Relaxed point defects in Ni2Te3O8 (C2/c)

Each is one defect in a periodic cell, named by the atoms that it adds and removes. Nearby atoms may have rearranged, and its site needn't be the most stable one. Unless it was free, the lattice is the bulk crystal's, which may come from another functional.

One O vacancy (Ni16O63Te24), relaxed in r2SCAN+U:
103
Lattice="0 -10.4386 0 1.7205 0 -11.3697 14.1866 0 -11.3591" pbc="T T T"
O 14.65 -8.079 -21.125
O 14.631 -2.858 -21.065
O 12.872 -9.623 -19.271
O 12.833 -4.391 -19.268
Ni 11.987 -6.149 -18.673
Ni 12 -0.932 -18.672
O 13.837 -7.056 -18.527
O 13.87 -1.839 -18.54
Te 13.443 -8.768 -17.686
Te 13.457 -3.569 -17.694
O 11.76 -7.871 -17.313
O 11.787 -2.644 -17.319
O 12.096 -10.378 -16.738
O 12.09 -5.166 -16.737
Te 10.411 -9.472 -16.376
Te 10.415 -4.252 -16.38
O 10.006 -5.98 -15.53
O 10.009 -0.765 -15.535
O 7.539 -10.202 -15.392
O 13.786 -7.549 -15.355
Ni 11.875 -6.883 -15.363
O 7.539 -4.986 -15.402
O 13.79 -2.338 -15.366
Ni 11.88 -1.669 -15.393
O 11.003 -8.636 -14.787
O 11.007 -3.42 -14.792
Te 14.59 -8.761 -14.166
Te 8.397 -6.158 -14.203
Te 14.603 -3.547 -14.179
Te 8.394 -0.942 -14.198
O 5.778 -8.666 -13.604
O 5.78 -3.437 -13.606
O 12.015 -0.802 -13.584
O 12.013 -6.042 -13.545
O 9.223 -10.17 -13.023
Ni 11.137 -9.493 -12.978
Ni 4.912 -6.919 -12.998
O 9.212 -4.942 -13.027
Ni 11.135 -4.295 -12.984
Ni 4.905 -1.69 -12.994
O 6.773 -6.001 -12.881
O 6.783 -0.79 -12.872
O 13.015 -8.585 -12.819
O 13.006 -3.373 -12.848
Te 6.372 -9.501 -12.012
Te 6.363 -4.279 -12.02
Te 12.599 -1.644 -11.996
Te 12.611 -6.859 -11.928
O 4.692 -5.197 -11.667
O 4.705 -10.425 -11.648
O 10.915 -7.779 -11.623
O 10.919 -2.56 -11.645
O 5.023 -7.912 -11.076
O 4.992 -2.672 -11.068
O 11.226 -0.045 -11.057
O 11.211 -5.262 -11.045
Te 3.308 -8.773 -10.725
Te 9.54 -6.19 -10.699
Te 3.31 -3.575 -10.701
Te 9.55 -0.959 -10.702
O 2.931 -7.035 -9.961
O 2.905 -1.847 -9.855
O 9.143 -9.672 -9.845
O 9.126 -4.455 -9.848
Ni 11.029 -8.752 -9.708
Ni 4.779 -6.163 -9.742
O 6.693 -5.512 -9.684
Ni 11.008 -3.547 -9.712
Ni 4.77 -0.926 -9.717
O 6.685 -0.261 -9.684
O 3.857 -9.605 -9.101
O 10.108 -7.024 -9.105
O 3.925 -4.409 -9.125
O 10.131 -1.798 -9.113
Te 7.545 -9.508 -8.515
Te 1.375 -6.963 -8.455
Te 7.53 -4.296 -8.524
Te 1.29 -1.674 -8.52
O 4.87 -7.017 -7.915
O 4.918 -1.8 -7.915
Ni 4.107 -8.783 -7.313
O 8.352 -5.481 -7.32
Ni 4.031 -3.544 -7.322
O 2.129 -2.871 -7.337
O 8.372 -0.263 -7.324
O 5.929 -9.676 -7.162
O 5.896 -4.455 -7.171
Te 5.5 -6.168 -6.336
Te 5.502 -0.97 -6.322
O 3.81 -5.286 -5.954
O 3.822 -0.045 -5.993
O 4.101 -7.83 -5.43
O 4.123 -2.571 -5.387
Te 2.448 -6.901 -5.024
Te 2.433 -1.681 -5.021
O 2.036 -8.612 -4.168
O 2.039 -3.401 -4.177
Ni 3.906 -9.537 -4.037
Ni 3.914 -4.298 -4.043
O 3.025 -6.053 -3.453
O 3.031 -0.835 -3.441
O 1.286 -7.584 -1.638
O 1.273 -2.357 -1.648
